Relaxed crystal structures

Pr3CBr5 (P-1), relaxed in r2SCAN+rVV10:
{"group": "P-1", "cell": {"a": 7.606, "b": 9.063, "c": 9.128, "alpha": 108.27, "beta": 97.88, "gamma": 106.26}, "sites": [["Pr", "2i", 0.0243, 0.2128, 0.4155], ["Pr", "2i", 0.1117, 0.5414, 0.2636], ["Pr", "2i", 0.3999, 0.6595, 0.7059], ["C", "2i", 0.0933, 0.5348, 0.5464], ["Br", "2i", 0.0925, 0.873, 0.3162], ["Br", "2i", 0.167, 0.2203, 0.1302], ["Br", "2i", 0.264, 0.5875, 0.9715], ["Br", "2i", 0.3625, 0.9826, 0.785], ["Br", "2i", 0.4543, 0.316, 0.5882]]}

Cs3CdBr5 (I4/mcm), relaxed in r2SCAN:
{"group": "I4/mcm", "cell": {"a": 9.627, "c": 15.981}, "sites": [["Cs", "4a", 0, 0, 0.25], ["Cs", "8h", 0.6566, 0.1566, 0], ["Cd", "4b", 0, 0.5, 0.25], ["Br", "4c", 0, 0, 0], ["Br", "16l", 0.1513, 0.6513, 0.151]]}

Cs3HgBr5 (Pnma), relaxed in r2SCAN+rVV10:
{"group": "Pnma", "cell": {"a": 13.352, "b": 11.202, "c": 9.613}, "sites": [["Cs", "8d", 0.1814, 0.0122, 0.5598], ["Cs", "4c", 0.0188, 0.25, 0.1015], ["Hg", "4c", 0.8991, 0.25, 0.7007], ["Br", "4c", 0.2616, 0.25, 0.3028], ["Br", "8d", 0.9451, 0.0465, 0.8156], ["Br", "4c", 0.0005, 0.25, 0.4673], ["Br", "4c", 0.7022, 0.25, 0.6702]]}

Cs3BaBr5 (C2/c), relaxed in r2SCAN+rVV10:
{"group": "C2/c", "cell": {"a": 35.197, "b": 13.638, "c": 9.938, "beta": 98.07}, "sites": [["Cs", "8f", 0.3491, 0.2719, 0.3189], ["Cs", "4e", 0.5, 0.5751, 0.75], ["Cs", "8f", 0.6464, 0.6254, 0.1859], ["Cs", "8f", 0.7778, 0.5606, 0.6484], ["Cs", "8f", 0.9266, 0.5631, -0.0212], ["Ba", "4c", 0.25, 0.25, 0], ["Ba", "8f", 0.4524, 0.2506, 0.598], ["Br", "8f", 0.2974, 0.4427, 0.0929], ["Br", "8f", 0.3289, 0.1402, 0.9929], ["Br", "8f", 0.2526, 0.1842, 0.3074], ["Br", "8f", 0.4083, 0.4478, 0.5362], ["Br", "8f", 0.443, 0.1873, 0.2955], ["Br", "8f", 0.376, 0.1399, 0.6378], ["Br", "4e", 0.5, 0.0691, 0.75], ["Br", "8f", 0.5376, 0.3289, 0.5922]]}

Cs4BaBr6 (R-3c), relaxed in r2SCAN+rVV10:
{"group": "R-3c", "cell": {"a": 13.832, "c": 17.44}, "sites": [["Cs", "6a", 0, 0, 0.25], ["Cs", "18e", 0.3768, 0, 0.25], ["Ba", "6b", 0, 0, 0], ["Br", "36f", 0.1997, 0.0309, 0.1062]]}

Cs3PbBr5 (C2/c), relaxed in r2SCAN+rVV10:
{"group": "C2/c", "cell": {"a": 34.088, "b": 13.511, "c": 9.844, "beta": 98.26}, "sites": [["Cs", "8f", 0.3511, 0.261, 0.3195], ["Cs", "4e", 0.5, 0.5703, 0.75], ["Cs", "8f", 0.6453, 0.6249, 0.1858], ["Cs", "8f", 0.7768, 0.5603, 0.6487], ["Cs", "8f", 0.9315, 0.5691, 0.9958], ["Pb", "4c", 0.25, 0.25, 0], ["Pb", "8f", 0.4535, 0.251, 0.6104], ["Br", "8f", 0.2973, 0.4342, 0.0953], ["Br", "8f", 0.3273, 0.1412, 0.9911], ["Br", "8f", 0.251, 0.1839, 0.2964], ["Br", "8f", 0.4113, 0.4379, 0.5299], ["Br", "8f", 0.4498, 0.1796, 0.3305], ["Br", "8f", 0.3793, 0.1406, 0.6454], ["Br", "4e", 0.5, 0.0727, 0.75], ["Br", "8f", 0.5368, 0.3301, 0.5888]]}

Cs3SrBr5 (C2/c), relaxed in r2SCAN+rVV10:
{"group": "C2/c", "cell": {"a": 34.332, "b": 13.521, "c": 9.875, "beta": 98.3}, "sites": [["Cs", "8f", 0.351, 0.2637, 0.3197], ["Cs", "4e", 0.5, 0.576, 0.75], ["Cs", "8f", 0.6459, 0.6224, 0.1855], ["Cs", "8f", 0.7777, 0.562, 0.646], ["Cs", "8f", 0.9303, 0.5681, 0.9949], ["Sr", "4c", 0.25, 0.25, 0], ["Sr", "8f", 0.4529, 0.252, 0.6091], ["Br", "8f", 0.2964, 0.4345, 0.0954], ["Br", "8f", 0.3271, 0.143, 0.9914], ["Br", "8f", 0.2516, 0.1836, 0.2951], ["Br", "8f", 0.4111, 0.4412, 0.5328], ["Br", "8f", 0.4485, 0.1793, 0.3257], ["Br", "8f", 0.3792, 0.1425, 0.6463], ["Br", "4e", 0.5, 0.0784, 0.75], ["Br", "8f", 0.5357, 0.3297, 0.5966]]}

Fr3SnBr5 (C2/c), relaxed in r2SCAN+rVV10:
{"group": "C2/c", "cell": {"a": 34.135, "b": 13.709, "c": 9.979, "beta": 97.42}, "sites": [["Fr", "8f", 0.3528, 0.2523, 0.315], ["Fr", "4e", 0.5, 0.565, 0.75], ["Fr", "8f", 0.6441, 0.6215, 0.1897], ["Fr", "8f", 0.7764, 0.5628, 0.6421], ["Fr", "8f", 0.9331, 0.575, 1.005], ["Sn", "4c", 0.25, 0.25, 0], ["Sn", "8f", 0.4551, 0.2503, 0.6134], ["Br", "8f", 0.2972, 0.4278, 0.0968], ["Br", "8f", 0.3256, 0.143, 0.9831], ["Br", "8f", 0.2504, 0.1813, 0.2876], ["Br", "8f", 0.4143, 0.4285, 0.5181], ["Br", "8f", 0.4548, 0.1744, 0.3528], ["Br", "8f", 0.3818, 0.1418, 0.6473], ["Br", "4e", 0.5, 0.0757, 0.75], ["Br", "8f", 0.5361, 0.3306, 0.5844]]}

Cs3MnBr5 (I4/mcm), relaxed in r2SCAN+rVV10:
{"group": "I4/mcm", "cell": {"a": 9.466, "c": 15.416}, "sites": [["Cs", "4a", 0, 0, 0.25], ["Cs", "8h", 0.6558, 0.1558, 0], ["Mn", "4b", 0, 0.5, 0.25], ["Br", "4c", 0, 0, 0], ["Br", "16l", 0.149, 0.649, 0.1543]]}

Fr3SnBr5 (P63/mcm), relaxed in r2SCAN+rVV10:
{"group": "P6_3/mcm", "cell": {"a": 10.288, "c": 8}, "sites": [["Fr", "6g", 0.5819, 0, 0.25], ["Sn", "2b", 0, 0, 0], ["Br", "6g", 0.219, 0, 0.25], ["Br", "4d", "1/3", "2/3", 0]]}

Fr3SnBr5 (Pnma), relaxed in r2SCAN+rVV10:
{"group": "Pnma", "cell": {"a": 17.808, "b": 8.711, "c": 10.059}, "sites": [["Fr", "4c", 0.8981, 0.25, 0.9476], ["Fr", "4c", 0.3188, 0.25, 0.1296], ["Fr", "4c", 0.0792, 0.25, 0.4256], ["Sn", "4c", 0.657, 0.25, 0.7018], ["Br", "8d", 0.4619, 0.9791, 0.245], ["Br", "8d", 0.2354, 0.5033, 0.3666], ["Br", "4c", 0.1115, 0.25, 0.0489]]}

Fr3SnBr5 (P4/mmm), relaxed in r2SCAN+rVV10:
{"group": "P4/mmm", "cell": {"a": 5.665, "c": 12.955}, "sites": [["Fr", "2h", 0.5, 0.5, 0.208], ["Fr", "1b", 0, 0, 0.5], ["Sn", "1a", 0, 0, 0], ["Br", "2f", 0, 0.5, 0], ["Br", "2g", 0, 0, 0.2281], ["Br", "1d", 0.5, 0.5, 0.5]]}
